Relaxed structures from a DFT study of Y on Si's site in Si (Fd-3m)

They can include metastable forms and reference structures, such as a clean host or a free molecule. Learned potentials proposed many of the starting structures, and made any amorphous part.

A periodic cell (Si255Y, charge -1), relaxed in HSEsol:
256
Lattice="-10.831 10.831 10.831 10.831 -10.831 10.831 10.831 10.831 -10.831" pbc="T T T"
Si 9.491 9.482 -9.472
Si 10.807 8.121 -8.077
Si 8.128 10.832 -8.122
Si 6.772 9.479 -6.768
Si 12.169 9.475 -6.754
Si 14.859 6.771 -6.741
Si 5.415 5.416 -5.416
Si 10.826 5.418 -5.41
Si 8.12 8.123 -5.411
Si 13.492 8.121 -5.392
Si 5.417 10.832 -5.415
Si 10.83 10.826 -5.415
Si 4.063 4.063 -4.062
Si 9.475 4.061 -4.06
Si 14.894 4.061 -4.06
Si 6.766 6.771 -4.058
Si 4.062 9.479 -4.062
Si 9.475 9.483 -4.06
Si 6.771 12.186 -4.06
Si 12.184 6.75 -4.034
Si 5.415 2.707 -2.705
Si 10.832 2.71 -2.704
Si 16.246 2.707 -2.707
Si 8.12 5.415 -2.705
Si 13.54 5.402 -2.693
Si 5.413 8.123 -2.704
Si 10.826 8.123 -2.705
Si 2.707 10.831 -2.708
Si 8.12 10.828 -2.705
Si 5.416 13.539 -2.708
Si 4.027 1.382 -1.352
Si 9.478 1.355 -1.358
Si 14.892 1.353 -1.352
Si 4.061 6.769 -1.351
Si 9.473 6.771 -1.351
Si 1.354 9.477 -1.352
Si 6.767 9.479 -1.352
Si 4.06 12.187 -1.354
Si 4.039 17.578 -1.376
Si 6.764 4.063 -1.349
Si 12.188 4.054 -1.344
Si 6.762 14.898 -1.346
Si 10.829 0.002 -0.001
Si 16.248 0.002 0.002
Si 5.451 0.059 -0.036
Si 2.66 2.731 -0.003
Si 8.12 2.707 0
Si 13.539 2.702 0.007
Si 5.406 5.41 0.009
Si 10.831 5.416 0
Si 2.706 8.122 0.002
Si 8.119 8.123 0.003
Si 0.005 10.831 0.007
Si 5.415 10.833 0
Si 2.706 13.541 -0.001
Si 0 16.249 0
Si 2.648 18.917 -0.037
Si 1.338 1.37 1.353
Si 6.767 1.382 1.388
Si 12.183 1.352 1.357
Si 17.603 1.355 1.356
Si 4.056 4.048 1.359
Si -1.356 4.064 1.36
Si 9.477 4.063 1.352
Si 14.893 4.062 1.355
Si 1.353 6.767 1.356
Si 6.766 6.769 1.354
Si 12.185 6.771 1.354
Si -1.354 9.476 1.355
Si 4.064 9.476 1.351
Si 9.477 9.479 1.353
Si 1.356 12.187 1.357
Si 6.769 12.187 1.355
Si 4.064 14.89 1.351
Si 1.325 17.602 1.388
Y 3.208 -0.5 2.206
Si 10.829 -2.709 2.71
Si 16.248 -2.706 2.709
Si 8.126 -0.001 2.707
Si 13.538 -0.005 2.702
Si -0.001 2.709 2.703
Si 10.828 2.708 2.708
Si 16.248 2.709 2.709
Si 2.706 5.41 2.709
Si 8.137 5.431 2.706
Si 13.538 5.416 2.708
Si -0.001 8.122 2.709
Si 5.413 8.122 2.709
Si 10.836 8.131 2.707
Si -2.708 10.832 2.708
Si 2.713 10.832 2.702
Si 8.123 10.831 2.708
Si -0.001 13.541 2.708
Si 5.416 13.541 2.71
Si 2.708 16.243 2.707
Si 5.452 -2.744 2.767
Si 5.418 2.731 2.755
Si 14.892 -4.06 4.061
Si 12.183 -1.351 4.059
Si 6.767 -1.32 4.09
Si 14.893 1.345 4.052
Si -1.348 1.356 4.063
Si 4.062 1.37 4.077
Si 9.473 1.358 4.065
Si -4.06 4.064 4.063
Si 1.352 4.056 4.064
Si 6.789 4.089 4.062
Si 12.183 4.062 4.062
Si -1.356 6.767 4.063
Si 4.06 6.767 4.063
Si 9.484 6.78 4.058
Si -4.062 9.478 4.063
Si 1.363 9.477 4.053
Si 6.767 9.477 4.061
Si -1.355 12.187 4.062
Si 4.058 12.187 4.059
Si 1.35 14.896 4.065
Si -1.381 17.581 4.062
Si 5.415 -5.413 5.415
Si 10.832 -5.411 5.418
Si 8.12 -2.707 5.415
Si 13.539 -2.7 5.41
Si 5.418 0.047 5.438
Si 10.828 0.001 5.416
Si -2.706 2.708 5.415
Si 2.713 2.709 5.416
Si 8.12 2.713 5.42
Si 13.538 2.693 5.401
Si -5.415 5.415 5.416
Si 0 5.413 5.415
Si 5.416 5.418 5.42
Si 10.828 5.42 5.414
Si -2.708 8.123 5.416
Si 2.707 8.122 5.416
Si 8.122 8.124 5.415
Si 13.537 8.122 5.417
Si -5.415 10.833 5.417
Si 0.014 10.832 5.401
Si 5.408 10.831 5.41
Si -2.712 13.541 5.414
Si 2.707 13.541 5.416
Si 8.119 13.537 5.418
Si 14.894 4.039 6.747
Si -1.332 9.476 6.747
Si 9.475 -6.768 6.768
Si 6.764 -4.057 6.771
Si 12.188 -4.051 6.762
Si 9.477 -1.355 6.771
Si 4.057 -1.349 6.755
Si 1.352 1.356 6.763
Si 6.789 1.355 6.796
Si 12.183 1.354 6.77
Si -1.358 4.066 6.773
Si 4.055 4.063 6.771
Si 9.478 4.063 6.771
Si -4.069 6.777 6.774
Si 1.352 6.768 6.771
Si 6.768 6.773 6.773
Si 12.183 6.766 6.768
Si -6.767 9.475 6.766
Si 4.06 9.476 6.769
Si 9.475 9.476 6.769
Si -4.058 12.186 6.768
Si 1.353 12.187 6.77
Si 6.759 12.182 6.762
Si 10.826 -8.118 8.126
Si 8.12 -5.413 8.122
Si 13.54 -5.4 8.11
Si 5.406 -2.699 8.118
Si 10.832 -2.707 8.124
Si 2.706 0.001 8.118
Si 8.136 -0.001 8.138
Si 0 2.708 8.121
Si 5.416 2.712 8.126
Si 10.828 2.706 8.127
Si -2.713 5.421 8.128
Si 2.711 5.418 8.126
Si 8.124 5.418 8.126
Si 13.535 5.38 8.088
Si -5.423 8.131 8.135
Si -0.001 8.123 8.123
Si 5.415 8.126 8.127
Si 10.831 8.124 8.126
Si -2.673 10.834 8.088
Si 2.707 10.832 8.123
Si 8.108 10.83 8.11
Si 6.766 -6.766 9.478
Si 12.184 -6.742 9.457
Si 4.061 -4.059 9.476
Si 9.473 -4.058 9.478
Si 1.353 -1.352 9.474
Si 6.766 -1.353 9.476
Si -1.356 1.355 9.475
Si 4.06 1.355 9.474
Si 9.484 1.351 9.487
Si 1.352 4.064 9.475
Si 6.768 4.065 9.48
Si 12.183 4.061 9.473
Si -1.359 6.777 9.485
Si 4.059 6.772 9.479
Si 9.475 6.774 9.482
Si -4.04 9.5 9.455
Si 1.352 9.478 9.477
Si 6.77 9.478 9.48
Si 9.45 12.186 9.457
Si 10.808 -10.784 10.829
Si 8.12 -8.118 10.83
Si 5.413 -5.411 10.831
Si 10.826 -5.413 10.83
Si 2.706 -2.706 10.829
Si 8.119 -2.705 10.831
Si -0.001 0.001 10.829
Si 5.413 0.002 10.829
Si -2.708 2.708 10.83
Si 2.707 2.709 10.829
Si 8.122 2.707 10.831
Si -5.423 5.427 10.838
Si 0 5.415 10.83
Si 5.415 5.42 10.834
Si -2.72 8.131 10.838
Si 2.706 8.124 10.832
Si 8.128 8.132 10.84
Si -5.963 8.669 11.378
Si 6.767 -4.059 12.187
Si 4.064 -1.356 12.184
Si 1.363 1.345 12.184
Si 6.767 1.353 12.185
Si -1.331 4.039 12.183
Si 4.06 4.062 12.184
Si 9.475 4.061 12.183
Si -4.04 6.747 12.208
Si 1.352 6.769 12.186
Si 6.77 6.772 12.185
Si -1.351 9.475 12.182
Si 4.062 9.475 12.182
Si 8.12 -5.412 13.535
Si 5.415 -2.707 13.541
Si 2.713 -0.005 13.539
Si 0.014 2.693 13.539
Si 5.408 2.702 13.538
Si -2.673 5.38 13.542
Si 2.707 5.416 13.539
Si 8.108 5.402 13.537
Si 4.06 -4.062 14.894
Si 1.356 -1.351 14.894
Si -1.354 1.354 14.894
Si 4.058 1.352 14.894
Si -4.058 4.061 14.894
Si 1.354 4.062 14.894
Si 6.759 4.054 14.889
Si -1.353 6.766 14.894
Si -0.001 0.001 16.249
Si 2.707 2.708 16.249
Si 1.35 1.358 17.604
Si 2.708 0 18.951
Si 1.326 -1.32 20.31
